Relaxed structures: Fm-3m KBr(100) on Pm-3m CsPbF3(100)

1 cell of KBr(100) on 1 of CsPbF3(100), with [01-1] along [010]; the film is strained by +3.7% and +3.7% in the plane and −0.8% along its normal. The learned potential PET-MAD placed the film on the substrate, for up to three pairs of terminations. DFT then relaxed up to 6 Å on each side of the interface, with the rest of the substrate held and the rest of the film rigid, and the same atoms of each slab alone.

The interface (6 Br, 4 Cs, 12 F, 6 K and 4 Pb atoms), relaxed in r2SCAN+rVV10:
32
Lattice="4.8015 0 0 0 4.8015 0 0 0 50.4" pbc="T T F"
Pb 2.391 2.399 7.329
F 2.389 0.003 7.738
F 4.801 2.4 7.739
F 2.397 2.399 9.537
Cs 4.796 4.801 9.677
F 2.401 0 12.027
F 0 2.401 12.027
Pb 2.401 2.401 12.027
Cs 0 0 14.428
F 2.401 2.401 14.428
F 2.401 0 16.829
F 0 2.401 16.829
Pb 2.401 2.401 16.829
Cs 0 0 19.23
F 2.401 2.401 19.23
F 2.401 0.18 21.288
F 0.002 2.292 21.423
Pb 2.403 2.44 21.605
Cs 0.005 0.025 23.512
F 2.416 1.802 23.998
K 2.434 1.953 26.68
Br 0.036 4.322 26.88
Br 2.446 1.949 30.025
K 0.046 4.351 30.084
K 2.448 1.946 33.307
Br 0.047 4.347 33.307
Br 2.448 1.946 36.555
K 0.047 4.347 36.555
K 2.461 1.956 39.81
Br 0.035 4.341 39.803
Br 2.449 1.941 43.048
K 0.049 4.346 43.045

The strained slab of Fm-3m KBr(100) alone (6 Br and 6 K atoms), relaxed in r2SCAN+rVV10:
12
Lattice="4.8015 0 0 0 4.8015 0 0 0 30.24" pbc="T T F"
K 2.455 1.962 7.018
Br 0.051 4.365 6.989
K 0.048 4.356 10.233
Br 2.442 1.953 10.256
K 2.45 1.944 13.511
Br 0.049 4.344 13.511
Br 2.45 1.944 16.759
K 0.049 4.344 16.759
K 2.463 1.953 20.014
Br 0.036 4.338 20.006
K 0.05 4.343 23.249
Br 2.451 1.938 23.251

The interface (6 Br, 4 Cs, 12 F, 6 K and 4 Pb atoms), relaxed in r2SCAN+rVV10:
32
Lattice="4.8015 0 0 0 4.8015 0 0 0 50.4" pbc="T T F"
F 2.376 2.401 7.282
Cs 0.022 0.003 7.446
F 2.346 0.023 9.473
F 0.057 2.371 9.467
Pb 2.434 2.416 9.581
Cs 0 0 12.122
F 2.401 2.401 12.122
F 2.401 0 14.522
F 0 2.401 14.522
Pb 2.401 2.401 14.522
Cs 0 0 16.923
F 2.401 2.401 16.923
F 2.401 0 19.324
F 0 2.401 19.324
Pb 2.401 2.401 19.324
Cs 4.798 4.797 21.69
F 2.493 2.387 21.804
F 0.154 2.388 23.464
F 2.422 4.801 23.938
Pb 2.377 2.39 24.041
K 2.892 4.775 26.814
Br 0.447 2.375 26.921
K 0.501 2.368 30.141
Br 2.898 4.772 30.092
Br 0.518 2.361 33.377
K 2.919 4.762 33.377
K 0.518 2.361 36.626
Br 2.919 4.762 36.626
Br 0.506 2.355 39.873
K 2.932 4.772 39.881
K 0.52 2.36 43.115
Br 2.92 4.757 43.118
